Relaxed crystal structures

Rh2Al2Bi (I4/mmm), relaxed in r2SCAN+rVV10:
{"group": "I4/mmm", "cell": {"a": 4.116, "c": 19.713}, "sites": [["Rh", "2a", 0, 0, 0], ["Rh", "2b", 0, 0, 0.5], ["Rh", "4e", 0, 0, 0.1504], ["Al", "8g", 0, 0.5, 0.0779], ["Bi", "4e", 0, 0, 0.2985]]}

Rh2Al2Bi (P-3m1), relaxed in r2SCAN+rVV10:
{"group": "P-3m1", "cell": {"a": 4.405, "c": 5.24}, "sites": [["Bi", "1a", 0, 0, 0], ["Rh", "2d", "1/3", "2/3", 0.1687], ["Al", "2d", "1/3", "2/3", 0.6339]]}

Rh2Al2Bi (P3m1), relaxed in r2SCAN+rVV10:
{"group": "P3m1", "cell": {"a": 4.218, "c": 91.345}, "sites": [["Rh", "1a", 0, 0, 0], ["Al", "1b", "1/3", "2/3", 0.0075], ["Rh", "1c", "2/3", "1/3", 0.018], ["Al", "1a", 0, 0, 0.0268], ["Rh", "1b", "1/3", "2/3", 0.0364], ["Al", "1c", "2/3", "1/3", 0.0453], ["Rh", "1a", 0, 0, 0.0551], ["Al", "1b", "1/3", "2/3", 0.0642], ["Rh", "1c", "2/3", "1/3", 0.0736], ["Al", "1a", 0, 0, 0.083], ["Rh", "1b", "1/3", "2/3", 0.0923], ["Al", "1c", "2/3", "1/3", 0.1017], ["Rh", "1a", 0, 0, 0.1111], ["Al", "1b", "1/3", "2/3", 0.1204], ["Rh", "1c", "2/3", "1/3", 0.1298], ["Al", "1a", 0, 0, 0.1391], ["Rh", "1b", "1/3", "2/3", 0.1485], ["Al", "1c", "2/3", "1/3", 0.1579], ["Rh", "1a", 0, 0, 0.1672], ["Al", "1b", "1/3", "2/3", 0.1766], ["Rh", "1c", "2/3", "1/3", 0.186], ["Al", "1a", 0, 0, 0.1953], ["Rh", "1b", "1/3", "2/3", 0.2047], ["Al", "1c", "2/3", "1/3", 0.214], ["Rh", "1a", 0, 0, 0.2234], ["Al", "1b", "1/3", "2/3", 0.2328], ["Rh", "1c", "2/3", "1/3", 0.2421], ["Al", "1a", 0, 0, 0.2515], ["Rh", "1b", "1/3", "2/3", 0.2609], ["Al", "1c", "2/3", "1/3", 0.2702], ["Rh", "1a", 0, 0, 0.2796], ["Al", "1b", "1/3", "2/3", 0.289], ["Rh", "1c", "2/3", "1/3", 0.2983], ["Al", "1a", 0, 0, 0.3077], ["Rh", "1b", "1/3", "2/3", 0.317], ["Al", "1c", "2/3", "1/3", 0.3264], ["Rh", "1a", 0, 0, 0.3358], ["Al", "1b", "1/3", "2/3", 0.3451], ["Rh", "1c", "2/3", "1/3", 0.3545], ["Al", "1a", 0, 0, 0.3639], ["Rh", "1b", "1/3", "2/3", 0.3732], ["Al", "1c", "2/3", "1/3", 0.3826], ["Rh", "1a", 0, 0, 0.3919], ["Al", "1b", "1/3", "2/3", 0.4013], ["Rh", "1c", "2/3", "1/3", 0.4107], ["Al", "1a", 0, 0, 0.42], ["Rh", "1b", "1/3", "2/3", 0.4294], ["Al", "1c", "2/3", "1/3", 0.4388], ["Rh", "1a", 0, 0, 0.4481], ["Al", "1b", "1/3", "2/3", 0.4575], ["Rh", "1c", "2/3", "1/3", 0.4668], ["Al", "1a", 0, 0, 0.4762], ["Rh", "1b", "1/3", "2/3", 0.4856], ["Al", "1c", "2/3", "1/3", 0.495], ["Rh", "1a", 0, 0, 0.5043], ["Al", "1b", "1/3", "2/3", 0.5137], ["Rh", "1c", "2/3", "1/3", 0.5229], ["Al", "1a", 0, 0, 0.5325], ["Rh", "1b", "1/3", "2/3", 0.5416], ["Al", "1c", "2/3", "1/3", 0.5511], ["Rh", "1a", 0, 0, 0.5601], ["Al", "1b", "1/3", "2/3", 0.5707], ["Rh", "1c", "2/3", "1/3", 0.5784], ["Al", "1a", 0, 0, 0.5887], ["Bi", "1c", "2/3", "1/3", 0.6086], ["Bi", "1a", 0, 0, 0.6388], ["Bi", "1b", "1/3", "2/3", 0.6582], ["Bi", "1c", "2/3", "1/3", 0.6879], ["Bi", "1a", 0, 0, 0.7071], ["Bi", "1b", "1/3", "2/3", 0.7373], ["Bi", "1c", "2/3", "1/3", 0.7565], ["Bi", "1a", 0, 0, 0.7869], ["Bi", "1b", "1/3", "2/3", 0.8061], ["Bi", "1c", "2/3", "1/3", 0.8365], ["Bi", "1a", 0, 0, 0.8557], ["Bi", "1b", "1/3", "2/3", 0.886], ["Bi", "1c", "2/3", "1/3", 0.9052], ["Bi", "1a", 0, 0, 0.9355], ["Bi", "1b", "1/3", "2/3", 0.9548], ["Bi", "1c", "2/3", "1/3", 0.9844]]}

Rh2Al2Bi (P-3m1), relaxed in r2SCAN+rVV10:
{"group": "P-3m1", "cell": {"a": 4.217, "c": 91.577}, "sites": [["Al", "2d", "1/3", "2/3", 0.0082], ["Rh", "2d", "2/3", "1/3", 0.0191], ["Al", "2c", 0, 0, 0.0261], ["Rh", "2d", "1/3", "2/3", 0.0372], ["Al", "2d", "2/3", "1/3", 0.0462], ["Rh", "2c", 0, 0, 0.0556], ["Al", "2d", "1/3", "2/3", 0.0646], ["Rh", "2d", "2/3", "1/3", 0.0743], ["Al", "2c", 0, 0, 0.0833], ["Rh", "2d", "1/3", "2/3", 0.0928], ["Al", "2d", "2/3", "1/3", 0.1021], ["Rh", "2c", 0, 0, 0.1115], ["Al", "2d", "1/3", "2/3", 0.1208], ["Rh", "2d", "2/3", "1/3", 0.1302], ["Al", "2c", 0, 0, 0.1395], ["Rh", "2d", "1/3", "2/3", 0.1488], ["Al", "2d", "2/3", "1/3", 0.1582], ["Rh", "2c", 0, 0, 0.1675], ["Al", "2d", "1/3", "2/3", 0.1768], ["Rh", "2d", "2/3", "1/3", 0.1862], ["Al", "2c", 0, 0, 0.1955], ["Rh", "2d", "1/3", "2/3", 0.2048], ["Al", "2d", "2/3", "1/3", 0.2142], ["Rh", "2c", 0, 0, 0.2235], ["Al", "2d", "1/3", "2/3", 0.2329], ["Rh", "2d", "2/3", "1/3", 0.242], ["Al", "2c", 0, 0, 0.2517], ["Rh", "2d", "1/3", "2/3", 0.2606], ["Al", "2d", "2/3", "1/3", 0.2702], ["Rh", "2c", 0, 0, 0.279], ["Al", "2d", "1/3", "2/3", 0.2895], ["Rh", "2d", "2/3", "1/3", 0.297], ["Bi", "2c", 0, 0, 0.3125], ["Bi", "2d", "1/3", "2/3", 0.3421], ["Bi", "2d", "2/3", "1/3", 0.3613], ["Bi", "2c", 0, 0, 0.3915], ["Bi", "2d", "1/3", "2/3", 0.4107], ["Bi", "2d", "2/3", "1/3", 0.441], ["Bi", "2c", 0, 0, 0.4601], ["Bi", "2d", "1/3", "2/3", 0.4904]]}

Rh2Al2Bi (I4/mmm), relaxed in r2SCAN+rVV10:
{"group": "I4/mmm", "cell": {"a": 4.213, "c": 151.893}, "sites": [["Rh", "2a", 0, 0, 0], ["Rh", "2b", 0, 0, 0.5], ["Rh", "4e", 0, 0, 0.0195], ["Rh", "4e", 0, 0, 0.4805], ["Rh", "4e", 0, 0, 0.039], ["Rh", "4e", 0, 0, 0.461], ["Rh", "4e", 0, 0, 0.0586], ["Rh", "4e", 0, 0, 0.4414], ["Rh", "4e", 0, 0, 0.0781], ["Rh", "4e", 0, 0, 0.4219], ["Rh", "4e", 0, 0, 0.0976], ["Rh", "4e", 0, 0, 0.4024], ["Rh", "4e", 0, 0, 0.1172], ["Rh", "4e", 0, 0, 0.383], ["Rh", "4e", 0, 0, 0.1369], ["Rh", "4e", 0, 0, 0.3635], ["Rh", "4e", 0, 0, 0.1561], ["Al", "8g", 0, 0.5, 0.0098], ["Al", "8g", 0, 0.5, 0.0293], ["Al", "8g", 0, 0.5, 0.0488], ["Al", "8g", 0, 0.5, 0.0683], ["Al", "8g", 0, 0.5, 0.0879], ["Al", "8g", 0, 0.5, 0.1074], ["Al", "8g", 0, 0.5, 0.127], ["Al", "8g", 0, 0.5, 0.1467], ["Bi", "4e", 0, 0, 0.3383], ["Bi", "4e", 0, 0, 0.175], ["Bi", "4e", 0, 0, 0.3171], ["Bi", "4e", 0, 0, 0.2006], ["Bi", "4e", 0, 0, 0.2923], ["Bi", "4e", 0, 0, 0.2228], ["Bi", "4e", 0, 0, 0.2701], ["Bi", "4e", 0, 0, 0.2463]]}

Rh2Al2Bi (Pmma), relaxed in r2SCAN+rVV10:
{"group": "Pmma", "cell": {"a": 4.177, "b": 3.045, "c": 107.163}, "sites": [["Rh", "2e", 0.25, 0, 0.0097], ["Rh", "2e", 0.75, 0, 0.0292], ["Rh", "2e", 0.25, 0, 0.0486], ["Rh", "2e", 0.75, 0, 0.068], ["Rh", "2e", 0.25, 0, 0.0875], ["Rh", "2e", 0.75, 0, 0.1069], ["Rh", "2e", 0.25, 0, 0.1263], ["Rh", "2e", 0.75, 0, 0.1458], ["Rh", "2e", 0.25, 0, 0.1652], ["Rh", "2e", 0.75, 0, 0.1847], ["Rh", "2e", 0.25, 0, 0.2041], ["Rh", "2e", 0.75, 0, 0.2235], ["Rh", "2e", 0.25, 0, 0.2429], ["Rh", "2e", 0.75, 0, 0.2624], ["Rh", "2e", 0.25, 0, 0.2816], ["Rh", "2e", 0.75, 0, 0.3011], ["Al", "2f", 0.75, 0.5, 0.0097], ["Al", "2f", 0.25, 0.5, 0.0292], ["Al", "2f", 0.75, 0.5, 0.0486], ["Al", "2f", 0.25, 0.5, 0.068], ["Al", "2f", 0.75, 0.5, 0.0875], ["Al", "2f", 0.25, 0.5, 0.1069], ["Al", "2f", 0.75, 0.5, 0.1263], ["Al", "2f", 0.25, 0.5, 0.1458], ["Al", "2f", 0.75, 0.5, 0.1652], ["Al", "2f", 0.25, 0.5, 0.1847], ["Al", "2f", 0.75, 0.5, 0.2041], ["Al", "2f", 0.25, 0.5, 0.2235], ["Al", "2f", 0.75, 0.5, 0.243], ["Al", "2f", 0.25, 0.5, 0.2625], ["Al", "2f", 0.75, 0.5, 0.2821], ["Al", "2f", 0.25, 0.5, 0.3016], ["Bi", "2f", 0.75, 0.5, 0.3243], ["Bi", "2f", 0.25, 0.5, 0.3496], ["Bi", "2f", 0.75, 0.5, 0.3717], ["Bi", "2f", 0.25, 0.5, 0.3958], ["Bi", "2f", 0.75, 0.5, 0.4187], ["Bi", "2f", 0.25, 0.5, 0.4419], ["Bi", "2f", 0.75, 0.5, 0.4652], ["Bi", "2f", 0.25, 0.5, 0.4883]]}

Rh2Al2Bi (P21/m), relaxed in r2SCAN+rVV10:
{"group": "P2_1/m", "cell": {"a": 5.133, "b": 4.21, "c": 64.579, "beta": 89.06}, "sites": [["Rh", "2e", 0.1647, 0.25, 0.0094], ["Rh", "2e", 0.4941, 0.75, 0.0282], ["Rh", "2e", 0.8236, 0.25, 0.047], ["Rh", "2e", 0.1531, 0.75, 0.0658], ["Rh", "2e", 0.4826, 0.25, 0.0846], ["Rh", "2e", 0.8119, 0.75, 0.1033], ["Rh", "2e", 0.1412, 0.25, 0.1221], ["Rh", "2e", 0.4703, 0.75, 0.1409], ["Rh", "2e", 0.8002, 0.25, 0.1597], ["Rh", "2e", 0.1286, 0.75, 0.1785], ["Rh", "2e", 0.4588, 0.25, 0.1971], ["Rh", "2e", 0.7853, 0.75, 0.216], ["Rh", "2e", 0.1163, 0.25, 0.2346], ["Rh", "2e", 0.4398, 0.75, 0.2533], ["Rh", "2e", 0.7654, 0.25, 0.2721], ["Rh", "2e", 0.0893, 0.75, 0.2906], ["Al", "2e", 0.6647, 0.25, 0.0094], ["Al", "2e", -0.0059, 0.75, 0.0282], ["Al", "2e", 0.3236, 0.25, 0.047], ["Al", "2e", 0.6531, 0.75, 0.0658], ["Al", "2e", -0.0175, 0.25, 0.0846], ["Al", "2e", 0.3118, 0.75, 0.1033], ["Al", "2e", 0.6412, 0.25, 0.1222], ["Al", "2e", -0.0296, 0.75, 0.1409], ["Al", "2e", 0.2999, 0.25, 0.1598], ["Al", "2e", 0.6287, 0.75, 0.1785], ["Al", "2e", -0.0421, 0.25, 0.1974], ["Al", "2e", 0.2855, 0.75, 0.2161], ["Al", "2e", 0.6145, 0.25, 0.2352], ["Al", "2e", -0.0583, 0.75, 0.2538], ["Al", "2e", 0.2683, 0.25, 0.2741], ["Al", "2e", 0.5896, 0.75, 0.2903], ["Bi", "2e", -0.1173, 0.25, 0.3169], ["Bi", "2e", 0.3465, 0.75, 0.3301], ["Bi", "2e", 1.2577, 0.25, 0.3776], ["Bi", "2e", 0.8374, 0.75, 0.373], ["Bi", "2e", 1.3232, 0.25, 0.4253], ["Bi", "2e", 0.7448, 0.75, 0.4208], ["Bi", "2e", 1.2453, 0.25, 0.4779], ["Bi", "2e", 0.812, 0.75, 0.4733]]}

Rh2Al2Bi (C2/m), relaxed in r2SCAN+rVV10:
{"group": "C2/m", "cell": {"a": 64.768, "b": 4.203, "c": 5.138, "beta": 94.67}, "sites": [["Rh", "4i", 0.1097, 0, 0.3385], ["Rh", "4i", 0.147, 0, 0.7204], ["Rh", "4i", 0.1843, 0, 0.0963], ["Rh", "4i", 0.2218, 0, 0.4704], ["Rh", "4i", 0.2594, 0, 0.8425], ["Rh", "4i", 0.2968, 0, 0.2147], ["Rh", "4i", 0.3343, 0, 0.5878], ["Rh", "4i", 0.3718, 0, 0.9694], ["Al", "4i", 0.1099, 0, 0.84], ["Al", "4i", 0.1465, 0, 0.2218], ["Al", "4i", 0.1842, 0, 0.5965], ["Al", "4i", 0.2218, 0, 0.9704], ["Al", "4i", 0.2594, 0, 0.343], ["Al", "4i", 0.2971, 0, 0.7158], ["Al", "4i", 0.3349, 0, 0.0902], ["Al", "4i", 0.3738, 0, 0.4683], ["Bi", "4i", 0.0235, 0, 0.0628], ["Bi", "4i", 0.0704, 0, 0.5624], ["Bi", "4i", 0.4168, 0, 0.8859], ["Bi", "4i", 0.4764, 0, 0.5138]]}

Rh2Al2Bi (C2/m), no spin, relaxed in r2SCAN+rVV10:
{"group": "C2/m", "cell": {"a": 129.117, "b": 4.216, "c": 5.139, "beta": 88.34}, "sites": [["Rh", "4i", 0.1048, 0, 0.2552], ["Rh", "4i", 0.614, 0, 0.9212], ["Rh", "4i", 0.1234, 0, 0.5852], ["Rh", "4i", 0.6328, 0, 0.2507], ["Rh", "4i", 0.1421, 0, 0.9092], ["Rh", "4i", 0.6515, 0, 0.5718], ["Rh", "4i", 0.1608, 0, 0.231], ["Rh", "4i", 0.6702, 0, 0.8917], ["Rh", "4i", 0.1796, 0, 0.551], ["Rh", "4i", 0.689, 0, 0.2111], ["Rh", "4i", 0.1984, 0, 0.8711], ["Rh", "4i", 0.7077, 0, 0.531], ["Rh", "4i", 0.2171, 0, 0.1908], ["Rh", "4i", 0.7265, 0, 0.8505], ["Rh", "4i", 0.2359, 0, 0.5102], ["Rh", "4i", 0.7453, 0, 0.1701], ["Al", "4i", 0.1049, 0, 0.7558], ["Al", "4i", 0.613, 0, 0.4253], ["Al", "4i", 0.1231, 0, 0.0871], ["Al", "4i", 0.6324, 0, 0.7493], ["Al", "4i", 0.142, 0, 0.4094], ["Al", "4i", 0.6513, 0, 0.071], ["Al", "4i", 0.1608, 0, 0.731], ["Al", "4i", 0.6702, 0, 0.3914], ["Al", "4i", 0.1796, 0, 0.0512], ["Al", "4i", 0.6889, 0, 0.7112], ["Al", "4i", 0.1983, 0, 0.371], ["Al", "4i", 0.7077, 0, 0.0309], ["Al", "4i", 0.2171, 0, 0.6907], ["Al", "4i", 0.7265, 0, 0.3505], ["Al", "4i", 0.2359, 0, 0.0103], ["Al", "4i", 0.7453, 0, 0.6701], ["Bi", "4i", 0.0122, 0, 0.0335], ["Bi", "4i", 0.5123, 0, 0.4482], ["Bi", "4i", 0.0383, 0, 0.9357], ["Bi", "4i", 0.5379, 0, 0.5163], ["Bi", "4i", 0.0621, 0, 0.0038], ["Bi", "4i", 0.562, 0, 0.4196], ["Bi", "4i", 0.0851, 0, 0.5346], ["Bi", "4i", 0.5916, 0, 0.0626]]}
